Relaxed structures from a DFT study of interstitial H in amorphous Ga-Zn oxide (Ga:Zn = 5:1)

They can include metastable forms and reference structures, such as a clean host or a free molecule. Learned potentials proposed many of the starting structures, and made any amorphous part.

A periodic cell (Ga60HO102Zn12, charge -1), relaxed in r2SCAN:
175
Lattice="12.8622 0 0 0 12.8622 0 0 0 12.8622" pbc="T T T"
Ga 4.375 1.578 0.076
O 12.239 6.541 0.082
O 9.586 8.303 0.078
O 2.628 2.157 0.196
O 10.556 1.157 0.303
O 2.125 5.7 0.373
O 6.678 8.317 0.44
O 7.987 5.584 0.52
Ga 2.528 9.877 0.5
O 7.8 1.156 0.56
O 4.965 5.926 0.6
O 1.068 8.731 0.772
Ga 8.188 7.326 0.892
O 3.834 8.663 1.023
Ga 9.832 9.955 0.973
O 5.676 11.025 1.047
O 0.414 0.328 1.091
O 10.504 4.676 1.329
O 2.777 11.525 1.28
O 0.366 3.909 1.486
Ga 3.517 5.481 1.595
Ga 12.189 5.459 1.648
Ga 11.575 0.695 1.753
Ga 6.641 9.655 1.793
O 4.582 1.008 1.861
O 8.308 10.494 1.853
Ga 7.452 1.776 2.235
Zn 12.729 8.52 2.262
O 10.956 9.359 2.303
Zn 4.505 11.971 2.266
O 3.299 3.795 2.42
Ga 1.598 12.482 2.413
O 10.738 12.128 2.454
O 6.17 3.065 2.595
O 8.415 7.809 2.636
Ga 1.513 3.198 2.707
Ga 10.32 3.486 2.741
O 8.565 3.135 2.938
O 12.725 6.655 2.933
O 0.537 11.038 2.891
Ga 4.502 2.458 3.003
Zn 4.028 8.264 2.983
O 11.376 2.002 3.071
O 3.195 6.495 3.093
O 1.71 1.458 3.225
O 5.891 8.767 3.214
Zn 8.942 11.829 3.173
O 5.944 5.832 3.339
O 7.616 0.338 3.366
Ga 7.205 4.375 3.562
Ga 11.662 10.895 3.589
Ga 9.581 8.75 3.823
Ga 7.007 7.369 4.006
O 10.925 4.545 4.124
O 5.291 11.676 4.073
O 2.549 12.07 4.079
O 1.166 4.249 4.245
O 12.791 9.162 4.246
O 3.177 9.508 4.203
O 8.222 5.713 4.365
Ga 1.503 10.246 4.369
O 9.971 10.525 4.361
Ga 2.222 5.768 4.464
O 4.208 1.929 4.731
O 10.627 7.474 4.672
Ga 2.731 0.897 4.759
Ga 12.495 7.374 4.834
Ga 6.671 12.587 4.826
Zn 11.241 1.306 4.956
Ga 5.177 5.509 5.027
O 8.107 8.531 5.027
O 12.045 12.325 5.032
Ga 9.869 5.834 5.059
O 6.185 3.969 5.172
Ga 12.408 4.217 5.187
Ga 4.358 10.542 5.174
O 1.486 7.206 5.256
O 9.604 0.683 5.736
O 3.498 5.159 5.7
O 5.715 7.102 5.67
O 7.782 11.428 5.745
H 9.693 3.409 6.044
O 12.299 5.797 6.036
Zn 9.88 11.64 6.042
O 12.386 2.618 6.058
O 6.521 0.956 6.199
Ga 7.333 9.703 6.169
O 1.229 10.629 6.237
O 1.69 0.893 6.28
O 5.513 9.592 6.284
Ga 0.472 12.342 6.324
Ga 5.974 2.743 6.468
O 3.769 11.483 6.701
Ga 8.294 1.179 6.894
O 9.843 5.777 6.915
O 3.047 8.615 7.022
Ga 1.493 7.599 7.086
Ga 4.803 7.934 7.079
O 12.523 8.053 7.082
Ga 0.937 2.314 7.208
O 10.626 10.307 7.188
O 7.658 2.872 7.405
Ga 9.185 4.038 7.431
Ga 3.434 4.899 7.58
Ga 11.371 6.646 7.604
Zn 12.46 10.037 7.646
O 4.788 3.369 7.738
Ga 2.538 10.298 7.684
O 2.088 3.597 7.899
O 7.853 9.157 7.868
O 12.778 12.129 8.028
O 4.696 6.209 8.116
O 1.992 6.216 8.18
Ga 4.916 11.754 8.156
O 8.884 0.336 8.426
Ga 9.597 9.428 8.36
O 4.49 0.527 8.785
O 10.193 3.14 8.784
O 10.124 7.706 8.795
O 1.16 9.477 8.752
O 6.544 11.236 8.757
O 0.631 1.772 8.948
O 8.296 5.125 8.906
O 5.083 8.605 8.869
O 12.115 5.744 9.065
Ga 4.822 2.264 9.241
O 3.545 10.869 9.217
Ga 6.678 9.441 9.395
Ga 9.834 1.49 9.479
Ga 8.763 6.772 9.642
Ga 0.098 0.008 9.712
Ga 1.801 2.982 9.738
Ga 0.982 6.032 9.7
Zn 8.032 12.027 9.748
Ga 5.398 6.813 9.79
Ga 7.148 4.154 9.928
Zn 11.015 4.497 9.931
O 9.421 10.481 9.881
O 6.517 2.41 9.956
O 7.218 7.682 10.054
Zn 3.399 0.04 10.353
O 11.334 0.808 10.357
O 3.39 2.37 10.359
Ga 3.974 9.441 10.434
O 12.549 11.128 10.514
O 1.384 4.523 10.642
O 5.845 5.23 10.623
Ga 0.73 9.465 10.57
O 1.119 7.49 10.848
O 1.585 0.03 10.931
O 8.838 1.246 11.04
O 5.619 10.078 11.039
Ga 10.877 10.577 10.992
O 4.321 7.656 11.124
O 9.84 6.172 11.158
O 11.739 8.911 11.219
O 2.409 9.84 11.48
O 10.757 3.724 11.625
O 8.006 3.805 11.604
O 7.617 11.95 11.661
Ga 11.402 2.043 11.797
Ga 7.257 2.078 11.776
O 0.316 2.367 11.84
O 4.693 0.066 11.866
Ga 10.937 7.459 11.961
Ga 5.912 11.531 12.158
Ga 9.06 0.024 12.506
Ga 1.342 0.986 12.473
Ga 9.415 4.719 12.499
O 5.71 2.781 12.598
Zn 1.415 3.912 12.572
Zn 6.222 4.729 12.601
O 10.181 11.281 12.575
Ga 1.169 7.146 12.665
Ga 4.992 7.672 12.843

A periodic cell (Ga60HO102Zn12, charge -1), relaxed in HSE06:
175
Lattice="12.8622 0 0 0 12.8622 0 0 0 12.8622" pbc="T T T"
Ga 4.373 1.578 0.075
O 12.233 6.549 0.082
O 9.591 8.308 0.088
O 2.627 2.151 0.168
O 10.562 1.138 0.299
O 2.126 5.705 0.356
O 6.68 8.312 0.442
O 7.999 5.597 0.517
Ga 2.529 9.868 0.503
O 7.812 1.17 0.567
O 4.959 5.927 0.604
O 1.077 8.72 0.772
Ga 8.194 7.332 0.895
O 3.841 8.665 1.024
Ga 9.828 9.958 0.979
O 5.689 11.026 1.04
O 0.414 0.316 1.098
O 10.512 4.663 1.323
O 2.774 11.505 1.299
O 0.379 3.928 1.494
Ga 3.503 5.481 1.584
Ga 12.186 5.459 1.64
Ga 11.575 0.69 1.752
Ga 6.639 9.65 1.787
O 4.569 1.014 1.856
O 8.305 10.481 1.861
Ga 7.462 1.778 2.244
Zn 12.726 8.53 2.258
O 10.954 9.367 2.305
Zn 4.515 11.974 2.257
O 3.297 3.793 2.405
Ga 1.593 12.468 2.417
O 10.74 12.128 2.46
O 6.176 3.054 2.615
O 8.424 7.804 2.639
Ga 1.516 3.203 2.708
Ga 10.32 3.488 2.743
O 8.566 3.143 2.936
O 12.706 6.66 2.92
O 0.532 11.029 2.902
Ga 4.5 2.46 2.996
Zn 4.025 8.268 2.989
O 11.361 1.997 3.063
O 3.194 6.49 3.085
O 1.699 1.462 3.214
O 5.896 8.756 3.204
Zn 8.942 11.818 3.171
O 7.618 0.335 3.366
O 5.957 5.83 3.359
Ga 7.21 4.372 3.576
Ga 11.66 10.897 3.591
Ga 9.583 8.745 3.828
Ga 7.016 7.367 4.002
O 10.929 4.543 4.123
O 5.278 11.69 4.086
O 2.526 12.077 4.087
O 1.172 4.255 4.243
O 12.799 9.15 4.245
O 3.175 9.518 4.21
O 8.23 5.71 4.37
Ga 1.498 10.244 4.378
O 9.977 10.518 4.363
Ga 2.242 5.759 4.461
Ga 2.713 0.908 4.745
O 4.186 1.934 4.712
O 10.626 7.469 4.674
Ga 12.495 7.357 4.803
Ga 6.671 12.588 4.824
Zn 11.248 1.304 4.958
Ga 5.2 5.511 5.046
O 8.102 8.535 5.02
O 12.052 12.322 5.038
Ga 9.875 5.829 5.066
O 6.197 3.971 5.184
Ga 12.413 4.224 5.181
O 1.481 7.182 5.248
Ga 4.352 10.55 5.183
O 3.515 5.163 5.698
O 5.723 7.101 5.689
O 7.775 11.421 5.733
O 9.614 0.678 5.75
H 9.688 3.419 6.029
O 12.29 5.804 6.022
Zn 9.882 11.629 6.042
O 12.397 2.63 6.052
O 6.537 0.969 6.183
Ga 7.324 9.699 6.163
O 1.228 10.627 6.242
O 1.68 0.897 6.269
O 5.507 9.585 6.275
Ga 0.479 12.339 6.328
Ga 5.999 2.749 6.478
O 3.764 11.463 6.721
Ga 8.301 1.177 6.892
O 9.853 5.77 6.919
O 3.034 8.597 7.031
Ga 1.489 7.57 7.069
Ga 4.796 7.932 7.081
O 12.536 8.043 7.104
Ga 0.938 2.312 7.205
O 10.628 10.313 7.21
O 7.674 2.867 7.404
Ga 9.192 4.037 7.432
Ga 3.441 4.896 7.574
Ga 11.375 6.648 7.605
Zn 12.466 10.032 7.639
O 4.801 3.36 7.737
Ga 2.531 10.278 7.694
O 2.105 3.589 7.88
O 7.856 9.168 7.86
O 12.788 12.141 8.03
O 4.687 6.205 8.124
O 1.986 6.199 8.174
Ga 4.899 11.739 8.178
O 8.871 0.346 8.435
Ga 9.594 9.426 8.364
O 4.506 0.518 8.8
O 10.198 3.131 8.77
O 10.116 7.705 8.788
O 1.153 9.499 8.767
O 6.533 11.219 8.751
O 0.639 1.785 8.945
O 8.305 5.12 8.918
O 5.079 8.597 8.866
O 12.114 5.744 9.065
Ga 4.839 2.257 9.235
O 3.54 10.851 9.223
Ga 6.671 9.429 9.379
Ga 9.829 1.492 9.478
Ga 8.766 6.77 9.641
Ga 0.092 0.015 9.711
Ga 1.822 2.991 9.711
Ga 0.979 6.031 9.696
Zn 8.024 12.011 9.733
Ga 5.396 6.814 9.79
Ga 7.151 4.163 9.943
Zn 11.021 4.481 9.916
O 9.424 10.477 9.885
O 6.522 2.424 9.963
O 7.217 7.68 10.031
O 11.336 0.828 10.346
O 3.4 2.369 10.335
Zn 3.392 0.076 10.365
Ga 3.977 9.443 10.445
O 12.54 11.138 10.527
O 1.381 4.513 10.625
O 5.85 5.24 10.626
Ga 0.726 9.477 10.574
O 1.11 7.486 10.844
O 1.571 0.049 10.93
O 5.623 10.082 11.033
Ga 10.873 10.58 10.998
O 8.856 1.276 11.053
O 4.335 7.666 11.128
O 9.836 6.19 11.163
O 11.738 8.919 11.226
O 2.406 9.831 11.488
O 10.74 3.727 11.614
O 7.997 3.817 11.617
O 7.599 11.998 11.645
Ga 11.38 2.046 11.798
Ga 7.266 2.087 11.783
O 4.682 0.06 11.876
O 0.286 2.369 11.88
Ga 10.934 7.468 11.963
Ga 5.91 11.535 12.151
Ga 9.056 0.035 12.501
Ga 1.322 0.992 12.477
Ga 9.415 4.731 12.494
O 5.711 2.774 12.598
Zn 1.414 3.908 12.563
Zn 6.219 4.731 12.604
O 10.154 11.277 12.571
Ga 1.16 7.145 12.656
Ga 4.994 7.67 12.85

A periodic cell (Ga60HO102Zn12, charge -1), relaxed in r2SCAN:
175
Lattice="12.8622 0 0 0 12.8622 0 0 0 12.8622" pbc="T T T"
Ga 4.391 1.563 0.055
Ga 9.317 4.259 0.102
O 12.264 6.544 0.137
O 9.596 8.234 0.101
O 10.607 1.012 0.227
O 2.654 2.171 0.151
O 2.124 5.715 0.436
O 7.727 1.018 0.541
O 6.707 8.253 0.453
Ga 2.547 9.868 0.519
O 7.98 5.498 0.623
O 4.948 5.918 0.619
O 1.093 8.727 0.817
Ga 8.218 7.244 0.923
H 9.064 2.948 0.978
O 3.857 8.652 1.038
Ga 9.857 9.883 0.971
O 5.726 11.011 1.016
O 0.46 0.331 1.113
O 2.828 11.513 1.293
O 0.407 3.914 1.506
O 10.54 4.838 1.65
Ga 3.519 5.494 1.636
Ga 11.593 0.677 1.726
Ga 12.26 5.483 1.725
Ga 6.671 9.626 1.765
O 4.539 1.006 1.856
O 8.342 10.441 1.852
Ga 7.601 1.807 2.208
Zn 4.575 11.962 2.239
Zn 12.765 8.494 2.318
O 10.979 9.306 2.318
Ga 1.629 12.447 2.411
O 6.243 3.068 2.495
O 3.322 3.795 2.457
O 10.79 12.105 2.459
Ga 1.525 3.203 2.742
O 8.447 7.756 2.666
Ga 4.573 2.482 2.935
Ga 10.278 3.478 2.864
O 0.579 10.985 2.869
O 11.393 1.999 3.032
O 12.843 6.641 3.04
Zn 4.062 8.274 2.995
Zn 8.981 11.808 3.126
O 1.75 1.465 3.244
O 3.272 6.467 3.186
O 5.921 8.79 3.219
O 7.647 0.306 3.309
O 8.563 3.043 3.306
O 5.99 5.854 3.283
Ga 7.195 4.357 3.634
Ga 11.697 10.87 3.596
Ga 9.601 8.726 3.833
Ga 7.017 7.365 4.017
O 5.298 11.713 4.079
O 2.547 12.062 4.095
O 3.196 9.512 4.206
O 1.137 4.244 4.275
O 12.762 9.194 4.299
O 10.825 4.376 4.397
Ga 1.516 10.231 4.386
O 9.988 10.512 4.35
O 8.165 5.71 4.488
Ga 2.117 5.822 4.474
O 4.246 1.909 4.716
O 10.631 7.427 4.717
Ga 2.724 0.88 4.754
Ga 6.732 12.579 4.792
Zn 11.317 1.268 4.888
Ga 5.045 5.568 4.887
Ga 12.493 7.427 4.961
O 8.123 8.525 5.042
O 12.136 12.319 4.997
O 5.982 3.97 5.055
Ga 9.834 5.81 5.092
Ga 4.38 10.55 5.169
Ga 12.419 4.205 5.291
O 1.501 7.298 5.292
O 5.648 7.107 5.615
O 9.668 0.675 5.661
O 3.421 5.184 5.69
O 7.799 11.434 5.756
Zn 9.876 11.647 6.012
O 6.558 1.022 6.122
Ga 5.514 2.565 6.073
O 12.383 2.58 6.119
O 12.409 5.797 6.118
Ga 7.343 9.706 6.169
O 1.738 0.905 6.3
O 5.527 9.597 6.283
O 1.252 10.625 6.255
Ga 0.512 12.346 6.332
Ga 8.359 1.317 6.75
O 3.784 11.491 6.692
O 8.055 3.09 6.845
O 9.969 5.574 6.931
O 3.071 8.626 7.043
Ga 1.507 7.634 7.143
Ga 4.816 7.926 7.073
O 12.515 8.057 7.083
O 10.656 10.336 7.15
Ga 0.958 2.308 7.243
O 4.751 3.295 7.579
Ga 3.427 4.924 7.556
Ga 11.431 6.592 7.66
Zn 12.473 10.059 7.658
Ga 2.554 10.302 7.69
Ga 9.078 4.213 7.751
O 2.084 3.627 7.908
O 7.86 9.16 7.864
O 12.813 12.14 8.033
O 4.707 6.193 8.127
Ga 4.931 11.733 8.149
O 2.003 6.239 8.214
Ga 9.618 9.438 8.296
O 8.833 0.498 8.36
O 4.533 0.52 8.746
O 10.104 7.69 8.657
O 6.565 11.239 8.738
O 1.166 9.451 8.756
O 8.107 5.283 8.945
O 5.098 8.601 8.861
O 0.697 1.763 8.977
O 10.146 3.293 8.967
Ga 4.882 2.269 9.125
O 12.136 5.722 9.145
O 3.55 10.871 9.212
Ga 6.683 9.463 9.404
Ga 9.811 1.563 9.476
Ga 0.106 0.02 9.724
Ga 1.857 2.998 9.747
Ga 1.008 6.02 9.74
Ga 8.768 6.885 9.686
Zn 8.074 12.068 9.654
O 6.569 2.497 9.824
Ga 5.374 6.854 9.805
O 9.462 10.504 9.814
Ga 7.067 4.265 10.054
O 7.217 7.755 10.108
Zn 10.917 4.684 10.21
Zn 3.42 0.123 10.33
O 11.334 0.874 10.301
O 3.467 2.363 10.288
Ga 3.961 9.468 10.454
O 12.547 11.132 10.508
Ga 0.727 9.457 10.583
O 1.468 4.524 10.681
O 5.768 5.315 10.734
O 1.606 0.032 10.935
O 1.137 7.487 10.879
O 8.832 1.238 11.032
O 9.886 6.244 11.041
O 5.612 10.093 11.026
Ga 10.879 10.549 10.979
O 4.298 7.694 11.139
O 11.747 8.893 11.229
O 2.396 9.854 11.499
O 7.985 3.802 11.602
O 7.649 11.903 11.571
Ga 7.272 2.068 11.749
O 4.717 0.063 11.846
Ga 11.398 2.054 11.793
O 0.315 2.367 11.856
O 10.772 3.76 11.853
Ga 10.952 7.415 11.979
Ga 5.951 11.541 12.13
Ga 1.352 0.992 12.474
O 5.713 2.762 12.535
Ga 9.05 12.829 12.482
Zn 1.427 3.913 12.596
O 10.165 11.205 12.565
Zn 6.235 4.704 12.709
Ga 1.181 7.155 12.693
Ga 5.005 7.654 12.845

A periodic cell (Ga60HO102Zn12, charge -1), relaxed in HSE06:
175
Lattice="12.8622 0 0 0 12.8622 0 0 0 12.8622" pbc="T T T"
Ga 4.388 1.562 0.057
O 2.654 2.165 0.13
Ga 9.313 4.263 0.102
O 12.26 6.551 0.127
O 9.605 8.241 0.102
O 10.614 1.002 0.23
O 2.137 5.716 0.393
O 6.714 8.257 0.449
Ga 2.55 9.862 0.518
O 7.738 1.031 0.555
O 7.992 5.515 0.606
O 4.956 5.927 0.632
O 1.106 8.714 0.81
Ga 8.227 7.254 0.916
H 9.063 2.95 0.97
O 3.873 8.668 1.033
Ga 9.854 9.888 0.972
O 5.744 11.018 1.014
O 0.465 0.325 1.125
O 2.826 11.496 1.308
O 0.423 3.944 1.515
O 10.545 4.822 1.642
Ga 3.508 5.498 1.616
Ga 11.595 0.671 1.728
Ga 12.249 5.489 1.71
Ga 6.67 9.621 1.761
O 4.528 1.011 1.856
O 8.341 10.426 1.861
Ga 7.595 1.795 2.226
Zn 4.582 11.963 2.233
Zn 12.762 8.509 2.3
O 10.977 9.319 2.314
O 3.322 3.802 2.446
Ga 1.629 12.435 2.415
O 6.241 3.048 2.539
O 10.795 12.104 2.465
Ga 1.528 3.219 2.745
O 8.455 7.751 2.66
Ga 4.558 2.483 2.93
Ga 10.284 3.473 2.861
O 0.579 10.98 2.881
O 11.386 1.991 3.029
O 12.799 6.656 3.019
Zn 4.054 8.278 2.996
O 3.222 6.493 3.132
Zn 8.985 11.795 3.125
O 1.754 1.482 3.236
O 5.925 8.766 3.203
O 7.651 0.296 3.321
O 8.569 3.041 3.288
O 5.981 5.836 3.341
Ga 11.699 10.87 3.598
Ga 7.203 4.339 3.655
Ga 9.604 8.722 3.831
Ga 7.029 7.357 4.001
O 5.288 11.72 4.092
O 2.534 12.077 4.099
O 3.194 9.525 4.212
O 1.154 4.26 4.277
O 12.773 9.181 4.293
O 10.836 4.378 4.386
Ga 1.512 10.227 4.394
O 9.998 10.502 4.351
O 8.184 5.704 4.469
Ga 2.174 5.81 4.47
Ga 2.708 0.896 4.745
O 4.234 1.921 4.714
O 10.629 7.428 4.717
Ga 6.734 12.567 4.797
Zn 11.316 1.261 4.894
Ga 12.499 7.4 4.907
Ga 5.132 5.547 4.987
O 8.117 8.525 5.025
O 12.146 12.317 5
O 6.041 3.95 5.111
Ga 9.845 5.808 5.09
Ga 4.369 10.561 5.181
Ga 12.429 4.215 5.279
O 1.501 7.262 5.277
O 9.672 0.662 5.678
O 3.465 5.186 5.692
O 5.693 7.106 5.673
O 7.794 11.411 5.746
Zn 9.869 11.63 6.011
O 6.565 1.012 6.12
Ga 5.502 2.536 6.074
O 12.393 2.595 6.109
O 12.39 5.808 6.096
Ga 7.329 9.688 6.161
O 1.729 0.911 6.291
O 5.515 9.593 6.275
O 1.253 10.624 6.256
Ga 0.519 12.343 6.335
O 3.775 11.474 6.714
Ga 8.364 1.31 6.756
O 8.088 3.077 6.854
O 9.971 5.573 6.926
Ga 1.499 7.602 7.113
Ga 4.806 7.931 7.085
O 12.531 8.051 7.094
O 3.054 8.607 7.051
Ga 0.951 2.306 7.24
O 10.655 10.344 7.174
O 4.75 3.273 7.577
Ga 3.424 4.92 7.561
Ga 11.43 6.602 7.649
Zn 12.477 10.052 7.646
Ga 2.544 10.283 7.701
Ga 9.09 4.213 7.752
O 2.091 3.619 7.888
O 7.858 9.166 7.856
O 12.819 12.155 8.033
O 4.692 6.185 8.14
O 1.992 6.222 8.201
Ga 4.913 11.72 8.172
Ga 9.609 9.438 8.3
O 8.824 0.51 8.378
O 10.092 7.691 8.639
O 6.553 11.223 8.732
O 4.539 0.508 8.768
O 1.155 9.481 8.771
O 8.114 5.273 8.947
O 5.093 8.592 8.862
O 0.697 1.776 8.974
O 10.149 3.296 8.967
Ga 4.89 2.259 9.124
O 12.131 5.731 9.133
O 3.548 10.848 9.216
Ga 6.675 9.453 9.392
Ga 9.805 1.574 9.483
Zn 8.064 12.056 9.64
Ga 0.096 0.029 9.722
Ga 1.866 3.006 9.722
Ga 0.998 6.022 9.729
Ga 8.766 6.883 9.671
O 6.564 2.502 9.838
Ga 5.371 6.852 9.807
O 9.457 10.496 9.82
Ga 7.067 4.265 10.053
O 7.214 7.749 10.087
Zn 10.913 4.692 10.204
Zn 3.41 0.149 10.348
O 11.335 0.896 10.297
O 3.468 2.37 10.269
Ga 3.963 9.469 10.467
O 12.534 11.147 10.52
Ga 0.721 9.476 10.585
O 1.45 4.516 10.657
O 5.771 5.317 10.728
O 1.589 0.052 10.936
O 1.127 7.487 10.867
O 9.893 6.269 11.023
O 5.616 10.098 11.023
Ga 10.872 10.557 10.984
O 8.849 1.274 11.054
O 4.312 7.702 11.144
O 11.749 8.908 11.234
O 2.394 9.85 11.504
O 7.969 3.816 11.609
O 7.631 11.957 11.558
Ga 7.278 2.08 11.766
Ga 11.378 2.06 11.799
O 10.755 3.764 11.845
O 4.704 0.057 11.861
O 0.288 2.37 11.897
Ga 10.953 7.427 11.97
Ga 5.95 11.545 12.125
Ga 1.335 0.998 12.48
O 5.715 2.756 12.55
Ga 9.047 12.846 12.48
Zn 1.427 3.911 12.583
O 10.136 11.206 12.56
Zn 6.234 4.714 12.697
Ga 1.177 7.151 12.677
Ga 5.011 7.657 12.851

A periodic cell (Ga60HO102Zn12, charge -1), relaxed in r2SCAN:
175
Lattice="12.8622 0 0 0 12.8622 0 0 0 12.8622" pbc="T T T"
Ga 4.388 1.574 0.046
O 12.22 6.541 0.149
O 9.583 8.219 0.095
O 10.546 0.948 0.212
O 2.644 2.126 0.209
Ga 9.263 4.222 0.183
O 7.527 0.803 0.362
O 2.122 5.714 0.393
O 6.699 8.3 0.446
O 7.93 5.521 0.55
Ga 2.514 9.886 0.477
O 4.96 5.974 0.674
O 1.053 8.741 0.81
Ga 8.19 7.254 0.913
O 3.827 8.685 1.013
Ga 9.835 9.868 0.968
O 0.424 0.32 1.141
O 5.672 11.055 1.062
O 2.769 11.554 1.2
O 8.884 2.893 1.517
O 0.382 3.947 1.522
O 10.446 4.856 1.635
Ga 3.488 5.554 1.631
Ga 11.545 0.696 1.73
Ga 12.159 5.466 1.754
Ga 6.657 9.669 1.77
O 8.324 10.51 1.814
O 4.691 1.075 1.855
Ga 7.483 1.75 1.934
Zn 12.679 8.44 2.267
O 10.948 9.319 2.33
Zn 4.527 12.029 2.326
O 3.342 3.835 2.429
Ga 1.657 12.478 2.412
O 10.818 12.087 2.461
O 8.419 7.817 2.645
O 6.368 3.042 2.746
Ga 1.53 3.265 2.744
Ga 4.606 2.557 2.912
Ga 10.132 3.425 2.856
O 11.338 2 3.045
O 12.761 6.642 3.043
Zn 4.042 8.313 2.974
O 3.151 6.572 3.122
O 0.642 11.113 3.12
Zn 8.995 11.837 3.106
O 5.899 8.782 3.196
O 7.81 0.508 3.322
O 1.689 1.526 3.254
O 5.912 5.815 3.472
Ga 11.69 10.902 3.65
Ga 7.185 4.355 3.864
Ga 9.588 8.752 3.862
O 2.935 12.24 3.867
Ga 7.009 7.401 4.005
O 5.506 11.79 4.114
H 8.498 2.197 4.202
O 8.695 3.151 4.177
O 10.948 4.49 4.217
O 3.236 9.604 4.193
O 1.207 4.295 4.297
O 12.715 9.151 4.259
O 8.213 5.793 4.413
Ga 1.487 10.027 4.428
O 9.97 10.548 4.369
Ga 2.174 5.884 4.511
Ga 2.736 0.966 4.705
O 4.222 2.073 4.721
O 10.59 7.448 4.782
Ga 6.888 12.743 4.838
Zn 11.305 1.315 4.896
Ga 12.461 7.396 4.962
O 8.078 8.607 5.017
Ga 9.872 5.769 5.074
Ga 4.395 10.725 5.132
O 12.017 12.335 5.104
Ga 12.442 4.218 5.232
Ga 5.155 5.613 5.169
O 1.484 7.346 5.319
O 6.173 4.083 5.446
O 9.607 0.819 5.646
O 3.452 5.237 5.747
O 5.728 7.211 5.739
O 7.84 11.519 5.809
O 6.7 1.268 6.116
Ga 5.396 2.595 6.12
O 12.387 2.611 6.1
O 12.4 5.788 6.11
Zn 9.864 11.767 6.056
O 1.719 0.91 6.234
Ga 7.313 9.793 6.152
O 1.261 10.637 6.201
O 5.492 9.729 6.292
Ga 0.498 12.345 6.324
O 3.741 11.579 6.686
Ga 8.489 1.665 6.843
O 9.972 5.367 6.891
O 3.053 8.664 7.032
Ga 4.808 8.048 7.1
O 12.46 8.039 7.09
O 10.643 10.378 7.142
Ga 0.95 2.308 7.23
Ga 1.464 7.694 7.203
Ga 3.364 4.971 7.625
Ga 11.388 6.514 7.635
O 4.686 3.304 7.652
Ga 9.079 3.932 7.667
Zn 12.435 10.043 7.672
Ga 2.535 10.345 7.668
O 7.821 9.21 7.844
O 2.043 3.635 7.93
Ga 4.913 11.747 8.146
O 0.06 12.077 8.052
O 4.677 6.214 8.158
O 1.956 6.258 8.233
Ga 9.597 9.413 8.234
O 8.897 0.495 8.299
O 10.025 7.626 8.514
O 1.165 9.39 8.707
O 4.496 0.534 8.75
O 6.535 11.269 8.773
O 8.144 5.128 8.88
O 5.078 8.646 8.88
O 0.698 1.716 8.957
O 10.196 3.231 9.04
Ga 4.83 2.27 9.183
O 12.079 5.694 9.158
O 3.522 10.889 9.202
Ga 6.683 9.484 9.422
Ga 9.862 1.49 9.488
Ga 8.741 6.795 9.572
Zn 8.099 12.073 9.613
Ga 0.944 5.991 9.746
Ga 0.129 12.833 9.744
Ga 1.814 2.966 9.766
Ga 5.392 6.833 9.808
O 9.474 10.464 9.768
O 6.533 2.475 9.864
O 7.207 7.705 10.018
Ga 7.138 4.226 10.104
O 11.363 0.804 10.343
O 3.428 2.365 10.35
Zn 10.857 4.636 10.258
Zn 3.418 0.066 10.35
Ga 3.952 9.45 10.432
Ga 0.712 9.394 10.549
O 12.554 11.065 10.482
O 1.409 4.496 10.685
O 5.831 5.293 10.747
O 1.115 7.457 10.88
Ga 10.873 10.49 10.947
O 1.606 0.007 10.964
O 8.771 1.093 10.955
O 9.841 6.229 10.981
O 4.31 7.667 11.13
O 5.577 10.084 11.052
O 11.717 8.824 11.16
O 2.376 9.816 11.457
O 7.684 11.687 11.534
O 8.03 3.676 11.648
Ga 7.214 1.984 11.695
O 4.777 0.101 11.817
Ga 11.386 2.012 11.825
O 0.306 2.337 11.88
O 10.727 3.704 11.936
Ga 10.905 7.376 11.95
Ga 5.971 11.537 12.159
Ga 9.021 12.717 12.418
Ga 1.343 0.958 12.51
O 10.2 11.152 12.544
O 5.737 2.786 12.631
Zn 1.374 3.914 12.608
Zn 6.194 4.733 12.709
Ga 1.138 7.147 12.703
Ga 4.999 7.695 12.842
